Relaxed crystal structures

Pb8In15SbO40 (Cm), relaxed in r2SCAN:
{"group": "Cm", "cell": {"a": 21.762, "b": 8.147, "c": 15.376, "beta": 134.9}, "sites": [["Pb", "2a", 0, 0, 0], ["Pb", "2a", 0.0621, 0, 0.4929], ["Pb", "2a", 0.4946, 0, 0.9925], ["Pb", "2a", 0.5626, 0, 0.4906], ["Pb", "4b", 0.2454, 0.2512, 0.9921], ["Pb", "4b", 0.3135, 0.247, 0.4924], ["In", "2a", 0.1315, 0, 0.31], ["In", "2a", 0.2401, 0, 0.8065], ["In", "2a", 0.3152, 0, 0.6817], ["In", "2a", 0.4261, 0, 0.1775], ["In", "2a", 0.6288, 0, 0.3046], ["In", "2a", 0.7421, 0, 0.8057], ["In", "2a", 0.928, 0, 0.1807], ["In", "4b", 0.0667, 0.2509, 0.6782], ["In", "4b", 0.1794, 0.2512, 0.1805], ["In", "4b", 0.3803, 0.2498, 0.3049], ["In", "4b", 0.4929, 0.2467, 0.8079], ["Sb", "2a", 0.8215, 0, 0.6834], ["O", "2a", 0.0616, 0, 0.3557], ["O", "2a", 0.0895, 0, 0.6664], ["O", "2a", 0.1463, 0, 0.177], ["O", "2a", 0.1984, 0, 0.6317], ["O", "2a", 0.2744, 0, 0.5016], ["O", "2a", 0.2848, 0, 0.9912], ["O", "2a", 0.358, 0, 0.8562], ["O", "2a", 0.4166, 0, 0.3173], ["O", "2a", 0.4602, 0, 0.8104], ["O", "2a", 0.4965, 0, 0.1314], ["O", "2a", 0.5609, 0, 0.3536], ["O", "2a", 0.5952, 0, 0.6656], ["O", "2a", 0.6412, 0, 0.1687], ["O", "2a", 0.7079, 0, 0.6299], ["O", "2a", 0.7794, 0, 0.512], ["O", "2a", 0.7872, 0, 0.9912], ["O", "2a", 0.8587, 0, 0.8461], ["O", "2a", 0.9174, 0, 0.3189], ["O", "2a", 0.9545, 0, 0.7962], ["O", "2a", 0.9976, 0, 0.1335], ["O", "4b", 0.022, 0.2508, 0.4931], ["O", "4b", 0.0378, 0.2479, 0.9906], ["O", "4b", 0.1085, 0.2511, 0.853], ["O", "4b", 0.1698, 0.2528, 0.3247], ["O", "4b", 0.2172, 0.2517, 0.8175], ["O", "4b", 0.2467, 0.2507, 0.1301], ["O", "4b", 0.312, 0.2549, 0.3545], ["O", "4b", 0.3374, 0.2614, 0.673], ["O", "4b", 0.3905, 0.2502, 0.1654], ["O", "4b", 0.4491, 0.24, 0.6327]]}

Pb8In15AlO40 (Cm), relaxed in r2SCAN:
{"group": "Cm", "cell": {"a": 21.503, "b": 8.123, "c": 15.172, "beta": 134.5}, "sites": [["Pb", "2a", 0, 0, 0], ["Pb", "2a", 0.0682, 0, 0.6312], ["Pb", "2a", 0.4973, 0, 0.9961], ["Pb", "2a", 0.5679, 0, 0.6373], ["Pb", "4b", 0.2501, 0.2453, 0.5061], ["Pb", "4b", 0.3175, 0.2462, 0.1347], ["In", "2a", 0.1358, 0, 0.9563], ["In", "2a", 0.3163, 0, 0.9442], ["In", "2a", 0.4323, 0, 0.6809], ["In", "2a", 0.6382, 0, 0.9608], ["In", "2a", 0.745, 0, 0.6793], ["In", "2a", 0.8222, 0, 0.9582], ["In", "2a", 0.9331, 0, 0.6784], ["In", "4b", 0.0707, 0.2496, 0.457], ["In", "4b", 0.1822, 0.2502, 0.1812], ["In", "4b", 0.3848, 0.2491, 0.458], ["In", "4b", 0.4956, 0.2477, 0.1778], ["Al", "2a", 0.2558, 0, 0.6873], ["O", "2a", 0.003, 0, 0.8651], ["O", "2a", 0.0687, 0, 0.7689], ["O", "2a", 0.0722, 0, 0.4933], ["O", "2a", 0.1448, 0, 0.1186], ["O", "2a", 0.2055, 0, 0.7512], ["O", "2a", 0.2742, 0, 0.0469], ["O", "2a", 0.2939, 0, 0.5969], ["O", "2a", 0.3583, 0, 0.849], ["O", "2a", 0.4209, 0, 0.5206], ["O", "2a", 0.4681, 0, 0.1084], ["O", "2a", 0.5044, 0, 0.8682], ["O", "2a", 0.5665, 0, 0.7728], ["O", "2a", 0.6016, 0, 0.5222], ["O", "2a", 0.6456, 0, 0.1203], ["O", "2a", 0.7043, 0, 0.7726], ["O", "2a", 0.78, 0, 0.0585], ["O", "2a", 0.7869, 0, 0.5842], ["O", "2a", 0.8637, 0, 0.8644], ["O", "2a", 0.9218, 0, 0.5178], ["O", "2a", 0.9717, 0, 0.119], ["O", "4b", 0.0264, 0.2562, 0.5552], ["O", "4b", 0.0392, 0.2501, 0.0794], ["O", "4b", 0.1134, 0.2506, 0.3658], ["O", "4b", 0.1731, 0.2495, 0.0187], ["O", "4b", 0.2224, 0.2222, 0.6246], ["O", "4b", 0.2516, 0.2453, 0.3691], ["O", "4b", 0.3154, 0.2476, 0.2707], ["O", "4b", 0.3438, 0.2475, 0.0135], ["O", "4b", 0.3945, 0.2514, 0.6208], ["O", "4b", 0.4532, 0.2311, 0.2688]]}

Pb7In16TiO40 (Fmm2), relaxed in r2SCAN:
{"group": "Fmm2", "cell": {"a": 8.137, "b": 21.445, "c": 21.662}, "sites": [["Pb", "4a", 0, 0, 0], ["Pb", "8b", 0.25, 0.25, 0.0693], ["Pb", "8c", 0, 0.2481, 0.3198], ["Pb", "8d", 0.2498, 0, 0.7518], ["In", "8c", 0, 0.0905, 0.3438], ["In", "8c", 0, 0.0938, 0.8401], ["In", "8c", 0, 0.1541, 0.4819], ["In", "8c", 0, 0.1578, 0.9799], ["In", "16e", 0.246, 0.0908, 0.5894], ["In", "16e", 0.2499, 0.157, 0.2296], ["Ti", "4a", 0, 0, 0.4989], ["O", "4a", 0, 0, 0.293], ["O", "4a", 0, 0, 0.7919], ["O", "8b", 0.25, 0.25, 0.2795], ["O", "8c", 0, 0.0609, 0.4384], ["O", "8c", 0, 0.07, 0.9334], ["O", "8c", 0, 0.0819, 0.0613], ["O", "8c", 0, 0.0844, 0.5585], ["O", "8c", 0, 0.1634, 0.261], ["O", "8c", 0, 0.1635, 0.7602], ["O", "8c", 0, 0.1779, 0.3887], ["O", "8c", 0, 0.1825, 0.8865], ["O", "8c", 0, 0.2491, 0.5289], ["O", "8d", 0.2304, 0, 0.5333], ["O", "16e", 0.2482, 0.1628, 0.0101], ["O", "16e", 0.2478, 0.1799, 0.136], ["O", "16e", 0.2488, 0.0863, 0.3112], ["O", "16e", 0.25, 0.0686, 0.1836]]}

Pb8BiIn15O40 (Cm), relaxed in r2SCAN:
{"group": "Cm", "cell": {"a": 21.608, "b": 8.214, "c": 15.31, "beta": 134.45}, "sites": [["Pb", "2a", 0, 0, 0], ["Pb", "2a", 0.0671, 0, 0.6274], ["Pb", "2a", 0.4975, 0, 0.9922], ["Pb", "2a", 0.5648, 0, 0.6261], ["Pb", "4b", 0.2434, 0.2474, 0.4874], ["Pb", "4b", 0.3152, 0.2524, 0.1268], ["Bi", "2a", 0.9319, 0, 0.6773], ["In", "2a", 0.1395, 0, 0.958], ["In", "2a", 0.2441, 0, 0.6702], ["In", "2a", 0.3191, 0, 0.9489], ["In", "2a", 0.4288, 0, 0.6692], ["In", "2a", 0.6327, 0, 0.9479], ["In", "2a", 0.7422, 0, 0.6685], ["In", "2a", 0.8183, 0, 0.9463], ["In", "4b", 0.0681, 0.2497, 0.4484], ["In", "4b", 0.1797, 0.2516, 0.1711], ["In", "4b", 0.3832, 0.2492, 0.4473], ["In", "4b", 0.4921, 0.2487, 0.1694], ["O", "2a", 0.0084, 0, 0.8729], ["O", "2a", 0.0682, 0, 0.7675], ["O", "2a", 0.0924, 0, 0.5088], ["O", "2a", 0.1472, 0, 0.1176], ["O", "2a", 0.2028, 0, 0.7629], ["O", "2a", 0.2768, 0, 0.0494], ["O", "2a", 0.2849, 0, 0.5695], ["O", "2a", 0.3614, 0, 0.8569], ["O", "2a", 0.4205, 0, 0.5067], ["O", "2a", 0.4685, 0, 0.1086], ["O", "2a", 0.4991, 0, 0.8565], ["O", "2a", 0.5623, 0, 0.7606], ["O", "2a", 0.5919, 0, 0.5083], ["O", "2a", 0.6414, 0, 0.1077], ["O", "2a", 0.7012, 0, 0.7612], ["O", "2a", 0.7741, 0, 0.0442], ["O", "2a", 0.7747, 0, 0.5585], ["O", "2a", 0.8621, 0, 0.8559], ["O", "2a", 0.9229, 0, 0.5117], ["O", "2a", 0.9683, 0, 0.1096], ["O", "4b", 0.0254, 0.2495, 0.5476], ["O", "4b", 0.0386, 0.251, 0.0752], ["O", "4b", 0.1082, 0.2437, 0.3543], ["O", "4b", 0.1709, 0.2513, 0.0107], ["O", "4b", 0.2185, 0.2488, 0.6085], ["O", "4b", 0.2496, 0.2548, 0.3572], ["O", "4b", 0.313, 0.256, 0.2614], ["O", "4b", 0.3426, 0.2503, 0.0089], ["O", "4b", 0.3895, 0.2415, 0.6043], ["O", "4b", 0.4508, 0.2488, 0.2621]]}

Pb8In15GaO40 (Cm), relaxed in r2SCAN:
{"group": "Cm", "cell": {"a": 21.522, "b": 8.136, "c": 15.213, "beta": 134.56}, "sites": [["Pb", "2a", 0, 0, 0], ["Pb", "2a", 0.0674, 0, 0.6313], ["Pb", "2a", 0.4983, 0, 0.9974], ["Pb", "2a", 0.5677, 0, 0.6366], ["Pb", "4b", 0.2499, 0.2464, 0.5042], ["Pb", "4b", 0.3174, 0.2472, 0.1347], ["In", "2a", 0.1355, 0, 0.956], ["In", "2a", 0.3177, 0, 0.948], ["In", "2a", 0.4322, 0, 0.68], ["In", "2a", 0.6374, 0, 0.9594], ["In", "2a", 0.7453, 0, 0.6793], ["In", "2a", 0.8219, 0, 0.9578], ["In", "2a", 0.9327, 0, 0.6783], ["In", "4b", 0.0708, 0.2494, 0.4569], ["In", "4b", 0.1821, 0.2501, 0.1802], ["In", "4b", 0.3847, 0.2492, 0.4574], ["In", "4b", 0.4958, 0.2483, 0.178], ["Ga", "2a", 0.2529, 0, 0.6854], ["O", "2a", 0.0025, 0, 0.865], ["O", "2a", 0.0677, 0, 0.7687], ["O", "2a", 0.0791, 0, 0.5008], ["O", "2a", 0.1448, 0, 0.1181], ["O", "2a", 0.2048, 0, 0.7569], ["O", "2a", 0.2749, 0, 0.0488], ["O", "2a", 0.2929, 0, 0.5904], ["O", "2a", 0.3598, 0, 0.8541], ["O", "2a", 0.421, 0, 0.5197], ["O", "2a", 0.4693, 0, 0.1108], ["O", "2a", 0.5035, 0, 0.8671], ["O", "2a", 0.5662, 0, 0.7718], ["O", "2a", 0.6007, 0, 0.5216], ["O", "2a", 0.6455, 0, 0.1193], ["O", "2a", 0.7042, 0, 0.772], ["O", "2a", 0.7791, 0, 0.0574], ["O", "2a", 0.7873, 0, 0.5835], ["O", "2a", 0.8637, 0, 0.8647], ["O", "2a", 0.9218, 0, 0.5173], ["O", "2a", 0.9719, 0, 0.1187], ["O", "4b", 0.0262, 0.2552, 0.5545], ["O", "4b", 0.0396, 0.25, 0.0798], ["O", "4b", 0.1134, 0.2506, 0.3656], ["O", "4b", 0.1728, 0.2496, 0.0181], ["O", "4b", 0.2223, 0.2295, 0.6229], ["O", "4b", 0.2514, 0.2476, 0.3678], ["O", "4b", 0.3154, 0.2482, 0.2703], ["O", "4b", 0.3443, 0.2483, 0.0149], ["O", "4b", 0.3945, 0.2515, 0.6197], ["O", "4b", 0.4534, 0.2359, 0.2692]]}

Pb8ScIn15O40 (Cm), relaxed in r2SCAN:
{"group": "Cm", "cell": {"a": 21.538, "b": 8.168, "c": 15.289, "beta": 134.76}, "sites": [["Pb", "2a", 0, 0, 0.0004], ["Pb", "2a", 0.0673, 0, 0.6351], ["Pb", "2a", 0.5, 0, 0], ["Pb", "2a", 0.5675, 0, 0.6367], ["Pb", "4b", 0.25, 0.25, 0.5004], ["Pb", "4b", 0.3166, 0.2508, 0.1338], ["Sc", "2a", 0.6346, 0, 0.956], ["In", "2a", 0.1361, 0, 0.9578], ["In", "2a", 0.2458, 0, 0.6779], ["In", "2a", 0.3212, 0, 0.9567], ["In", "2a", 0.4326, 0, 0.68], ["In", "2a", 0.746, 0, 0.6783], ["In", "2a", 0.821, 0, 0.9571], ["In", "2a", 0.9321, 0, 0.6787], ["In", "4b", 0.0707, 0.2505, 0.4566], ["In", "4b", 0.1816, 0.2509, 0.1775], ["In", "4b", 0.3852, 0.2499, 0.4566], ["In", "4b", 0.4961, 0.2499, 0.1784], ["O", "2a", 0.0017, 0, 0.8655], ["O", "2a", 0.0661, 0, 0.7704], ["O", "2a", 0.0944, 0, 0.517], ["O", "2a", 0.1455, 0, 0.1176], ["O", "2a", 0.204, 0, 0.77], ["O", "2a", 0.2768, 0, 0.0541], ["O", "2a", 0.2904, 0, 0.581], ["O", "2a", 0.3635, 0, 0.8645], ["O", "2a", 0.4228, 0, 0.5196], ["O", "2a", 0.4723, 0, 0.1176], ["O", "2a", 0.5049, 0, 0.8679], ["O", "2a", 0.5688, 0, 0.7759], ["O", "2a", 0.5949, 0, 0.5178], ["O", "2a", 0.6447, 0, 0.1142], ["O", "2a", 0.7038, 0, 0.7701], ["O", "2a", 0.7758, 0, 0.0532], ["O", "2a", 0.7903, 0, 0.5809], ["O", "2a", 0.8632, 0, 0.8652], ["O", "2a", 0.922, 0, 0.5171], ["O", "2a", 0.9725, 0, 0.118], ["O", "4b", 0.0271, 0.2507, 0.5553], ["O", "4b", 0.0404, 0.2502, 0.0808], ["O", "4b", 0.1133, 0.25, 0.3652], ["O", "4b", 0.171, 0.2538, 0.0146], ["O", "4b", 0.2221, 0.25, 0.6177], ["O", "4b", 0.2513, 0.2513, 0.3648], ["O", "4b", 0.3155, 0.2485, 0.2695], ["O", "4b", 0.345, 0.2499, 0.017], ["O", "4b", 0.3955, 0.2498, 0.6184], ["O", "4b", 0.4535, 0.2502, 0.2697]]}

Pb7In16SnO40 (Fmm2), relaxed in r2SCAN:
{"group": "Fmm2", "cell": {"a": 8.167, "b": 21.47, "c": 21.71}, "sites": [["Pb", "4a", 0, 0, 0], ["Pb", "8b", 0.25, 0.25, 0.0686], ["Pb", "8c", 0, 0.2491, 0.3187], ["Pb", "8d", 0.2498, 0, 0.2516], ["In", "8c", 0, 0.0913, 0.3426], ["In", "8c", 0, 0.0933, 0.8399], ["In", "8c", 0, 0.1554, 0.4799], ["In", "8c", 0, 0.1574, 0.9795], ["In", "16e", 0.249, 0.0917, 0.5898], ["In", "16e", 0.2497, 0.157, 0.2295], ["Sn", "4a", 0, 0, 0.5024], ["O", "4a", 0, 0, 0.2922], ["O", "4a", 0, 0, 0.7913], ["O", "8b", 0.25, 0.25, 0.2785], ["O", "8c", 0, 0.0658, 0.4363], ["O", "8c", 0, 0.0696, 0.9331], ["O", "8c", 0, 0.0821, 0.5596], ["O", "8c", 0, 0.0846, 0.0602], ["O", "8c", 0, 0.1635, 0.2599], ["O", "8c", 0, 0.1634, 0.7598], ["O", "8c", 0, 0.1798, 0.3868], ["O", "8c", 0, 0.1818, 0.8861], ["O", "8c", 0, 0.2498, 0.5282], ["O", "8d", 0.2431, 0, 0.5367], ["O", "16e", 0.2478, 0.1804, 0.6358], ["O", "16e", 0.2492, 0.0687, 0.1835], ["O", "16e", 0.2492, 0.0864, 0.3104], ["O", "16e", 0.2499, 0.1628, 0.51]]}

Pb7In16ZrO40 (Fmm2), relaxed in r2SCAN:
{"group": "Fmm2", "cell": {"a": 8.157, "b": 21.53, "c": 21.709}, "sites": [["Pb", "4a", 0, 0, 0], ["Pb", "8b", 0.25, 0.25, 0.0671], ["Pb", "8c", 0, 0.2496, 0.3174], ["Pb", "8d", 0.25, 0, 0.2498], ["In", "8c", 0, 0.0922, 0.3401], ["In", "8c", 0, 0.0929, 0.8388], ["In", "8c", 0, 0.1561, 0.4784], ["In", "8c", 0, 0.1573, 0.9779], ["In", "16e", 0.2482, 0.0927, 0.5885], ["In", "16e", 0.2498, 0.1571, 0.2281], ["Zr", "4a", 0, 0, 0.4993], ["O", "4a", 0, 0, 0.2901], ["O", "4a", 0, 0, 0.79], ["O", "8b", 0.25, 0.25, 0.2772], ["O", "8c", 0, 0.065, 0.4331], ["O", "8c", 0, 0.0691, 0.9323], ["O", "8c", 0, 0.0844, 0.0591], ["O", "8c", 0, 0.0868, 0.5572], ["O", "8c", 0, 0.1635, 0.2588], ["O", "8c", 0, 0.1636, 0.7583], ["O", "8c", 0, 0.1803, 0.3854], ["O", "8c", 0, 0.1811, 0.8846], ["O", "8c", 0, 0.2497, 0.5269], ["O", "8d", 0.2407, 0, 0.5366], ["O", "16e", 0.2469, 0.1808, 0.1346], ["O", "16e", 0.2485, 0.0689, 0.682], ["O", "16e", 0.2491, 0.1633, 0.0082], ["O", "16e", 0.2497, 0.0864, 0.3088]]}

Pb7In16HfO40 (Fmm2), relaxed in r2SCAN:
{"group": "Fmm2", "cell": {"a": 8.156, "b": 21.527, "c": 21.714}, "sites": [["Pb", "4a", 0, 0, 0], ["Pb", "8b", 0.25, 0.25, 0.0675], ["Pb", "8c", 0, 0.2494, 0.3178], ["Pb", "8d", 0.2499, 0, 0.2502], ["In", "8c", 0, 0.0918, 0.341], ["In", "8c", 0, 0.093, 0.8391], ["In", "8c", 0, 0.1556, 0.4787], ["In", "8c", 0, 0.1573, 0.9783], ["In", "16e", 0.2482, 0.0925, 0.5888], ["In", "16e", 0.2497, 0.157, 0.2285], ["Hf", "4a", 0, 0, 0.5004], ["O", "4a", 0, 0, 0.2906], ["O", "4a", 0, 0, 0.7904], ["O", "8b", 0.25, 0.25, 0.2775], ["O", "8c", 0, 0.0647, 0.434], ["O", "8c", 0, 0.0693, 0.9326], ["O", "8c", 0, 0.0841, 0.0595], ["O", "8c", 0, 0.0855, 0.5576], ["O", "8c", 0, 0.1634, 0.2592], ["O", "8c", 0, 0.1636, 0.7587], ["O", "8c", 0, 0.1801, 0.3859], ["O", "8c", 0, 0.1813, 0.885], ["O", "8c", 0, 0.2496, 0.5272], ["O", "8d", 0.2397, 0, 0.5362], ["O", "16e", 0.2478, 0.1807, 0.1349], ["O", "16e", 0.2488, 0.0689, 0.6823], ["O", "16e", 0.2493, 0.1631, 0.0087], ["O", "16e", 0.2495, 0.0864, 0.3092]]}
